Relaxed structures: Hf2Pd2Au

The outermost plane of Au on both faces of a (001) film of Hf2Pd2Au was replaced by Ni, Cu or Ag. The film has 20 atoms in its cell. They relaxed, at the in-plane lattice that an earlier step gave it.

A (001) film of Hf2Pd2Au, about 10 Å thick (on the ordered crystal's own axes), relaxed in PBEsol:
20
Lattice="4.9086 0 0 -2.4543 7.36 0 0 0 20.2757" pbc="T T F"
Hf 3.681 1.692 6.509
Hf 1.227 5.668 6.509
Au 1.227 0 6.632
Pd 1.227 2.901 6.572
Pd -1.227 4.459 6.572
Au 3.681 0 8.768
Hf 1.227 1.664 8.916
Pd 3.681 2.888 8.918
Pd 1.227 4.472 8.918
Hf -1.227 5.696 8.916
Hf 3.681 1.664 11.36
Pd 1.227 2.888 11.358
Pd -1.227 4.472 11.358
Hf 1.227 5.696 11.36
Au 1.227 0 11.507
Au 3.682 0 13.644
Pd 3.682 2.901 13.703
Pd 1.227 4.459 13.703
Hf 1.227 1.692 13.766
Hf -1.227 5.668 13.766

A (001) film of Hf2Pd2Au, about 10 Å thick (on the ordered crystal's own axes), relaxed in r2SCAN:
20
Lattice="4.9086 0 0 -2.4543 7.36 0 0 0 20.2757" pbc="T T F"
Hf 3.681 1.691 6.467
Pd 1.227 2.9 6.536
Pd -1.227 4.46 6.536
Hf 1.227 5.669 6.467
Au 1.227 0 6.588
Au 3.681 0 8.741
Hf 1.227 1.665 8.901
Pd 3.681 2.883 8.905
Pd 1.227 4.477 8.905
Hf -1.227 5.695 8.901
Hf 3.681 1.665 11.375
Pd 1.227 2.883 11.371
Pd -1.227 4.477 11.371
Hf 1.227 5.695 11.375
Au 1.227 0 11.535
Au 3.681 0 13.687
Pd 3.681 2.9 13.739
Pd 1.227 4.46 13.739
Hf 1.227 1.691 13.808
Hf -1.227 5.669 13.808

A (001) film of Hf2Pd2Au, about 10 Å thick (on the ordered crystal's own axes), with Ni for the outermost Au, relaxed in PBEsol:
20
Lattice="4.9086 0 0 -2.4543 7.36 0 0 0 20.2571" pbc="T T F"
Hf 3.681 1.65 6.549
Hf 1.227 5.71 6.549
Pd 1.227 2.871 6.581
Pd -1.227 4.489 6.581
Ni 1.227 0 6.877
Au 3.682 0 8.758
Hf 1.227 1.627 8.89
Pd 3.682 2.888 8.919
Pd 1.227 4.472 8.919
Hf -1.227 5.733 8.89
Pd 1.227 2.888 11.338
Pd -1.227 4.472 11.338
Hf 3.681 1.627 11.367
Hf 1.227 5.733 11.367
Au 1.227 0 11.499
Ni 3.681 0 13.38
Hf 1.227 1.65 13.708
Pd 3.682 2.871 13.676
Pd 1.227 4.489 13.676
Hf -1.227 5.71 13.708

A (001) film of Hf2Pd2Au, about 10 Å thick (on the ordered crystal's own axes), with Ni for the outermost Au, relaxed in r2SCAN:
20
Lattice="4.9086 0 0 -2.4543 7.36 0 0 0 20.2571" pbc="T T F"
Hf 3.681 1.643 6.512
Pd 1.227 2.863 6.546
Pd -1.227 4.498 6.546
Hf 1.227 5.717 6.512
Ni 1.227 0 6.841
Au 3.681 0 8.735
Hf 1.227 1.628 8.876
Pd 3.681 2.886 8.906
Pd 1.227 4.474 8.906
Hf -1.227 5.732 8.876
Hf 3.681 1.628 11.381
Pd 1.227 2.886 11.351
Pd -1.227 4.474 11.351
Hf 1.227 5.732 11.381
Au 1.227 0 11.522
Ni 3.681 0 13.416
Hf 1.227 1.643 13.745
Pd 3.681 2.863 13.711
Pd 1.227 4.498 13.711
Hf -1.227 5.717 13.745

A (001) film of Hf2Pd2Au, about 10 Å thick (on the ordered crystal's own axes), with Cu for the outermost Au, relaxed in PBEsol:
20
Lattice="4.9086 0 0 -2.4543 7.36 0 0 0 20.2571" pbc="T T F"
Hf 3.681 1.684 6.533
Hf 1.227 5.676 6.533
Pd 1.227 2.853 6.574
Pd -1.227 4.507 6.574
Cu 1.227 0 6.732
Au 3.682 0 8.712
Hf 1.227 1.64 8.897
Pd 3.682 2.889 8.925
Pd 1.227 4.471 8.925
Hf -1.227 5.72 8.897
Pd 1.227 2.889 11.332
Pd -1.227 4.471 11.332
Hf 3.681 1.64 11.361
Hf 1.227 5.72 11.361
Au 1.227 0 11.546
Cu 3.682 0 13.525
Hf 1.227 1.684 13.724
Pd 3.682 2.853 13.683
Pd 1.227 4.507 13.683
Hf -1.227 5.676 13.724

A (001) film of Hf2Pd2Au, about 10 Å thick (on the ordered crystal's own axes), with Cu for the outermost Au, relaxed in r2SCAN:
20
Lattice="4.9086 0 0 -2.4543 7.36 0 0 0 20.2571" pbc="T T F"
Hf 3.681 1.675 6.493
Pd 1.227 2.845 6.537
Pd -1.227 4.515 6.537
Hf 1.227 5.685 6.493
Cu 1.227 0 6.692
Au 3.681 0 8.689
Hf 1.227 1.642 8.881
Pd 3.681 2.885 8.912
Pd 1.227 4.475 8.912
Hf -1.227 5.718 8.881
Pd 1.227 2.885 11.345
Pd -1.227 4.475 11.345
Hf 3.681 1.642 11.377
Hf 1.227 5.718 11.377
Au 1.227 0 11.569
Cu 3.681 0 13.565
Pd 3.681 2.845 13.72
Pd 1.227 4.515 13.72
Hf 1.227 1.675 13.764
Hf -1.227 5.685 13.764

A (001) film of Hf2Pd2Au, about 10 Å thick (on the ordered crystal's own axes), with Ag for the outermost Au, relaxed in PBEsol:
20
Lattice="4.9086 0 0 -2.4543 7.36 0 0 0 20.2571" pbc="T T F"
Ag 1.227 0 6.533
Hf 3.681 1.722 6.507
Hf 1.227 5.638 6.507
Pd 1.227 2.882 6.57
Pd -1.227 4.478 6.57
Au 3.681 0 8.687
Hf 1.227 1.65 8.91
Pd 3.681 2.89 8.92
Pd 1.227 4.47 8.92
Hf -1.227 5.71 8.91
Hf 3.682 1.65 11.347
Pd 1.227 2.89 11.337
Pd -1.227 4.47 11.337
Hf 1.227 5.71 11.347
Au 1.227 0 11.571
Ag 3.682 0 13.724
Hf 1.227 1.722 13.75
Pd 3.682 2.882 13.688
Pd 1.227 4.478 13.688
Hf -1.227 5.638 13.75

A (001) film of Hf2Pd2Au, about 10 Å thick (on the ordered crystal's own axes), with Ag for the outermost Au, relaxed in r2SCAN:
20
Lattice="4.9086 0 0 -2.4543 7.36 0 0 0 20.2571" pbc="T T F"
Ag 1.227 0 6.476
Hf 3.681 1.723 6.466
Pd 1.227 2.877 6.532
Pd -1.227 4.483 6.532
Hf 1.227 5.637 6.466
Au 3.681 0 8.655
Hf 1.227 1.651 8.895
Pd 3.681 2.885 8.907
Pd 1.227 4.475 8.907
Hf -1.227 5.709 8.895
Hf 3.681 1.651 11.362
Pd 1.227 2.885 11.35
Pd -1.227 4.475 11.35
Hf 1.227 5.709 11.362
Au 1.227 0 11.602
Pd 3.681 2.877 13.725
Pd 1.227 4.483 13.725
Ag 3.681 0 13.782
Hf 1.227 1.723 13.792
Hf -1.227 5.637 13.792
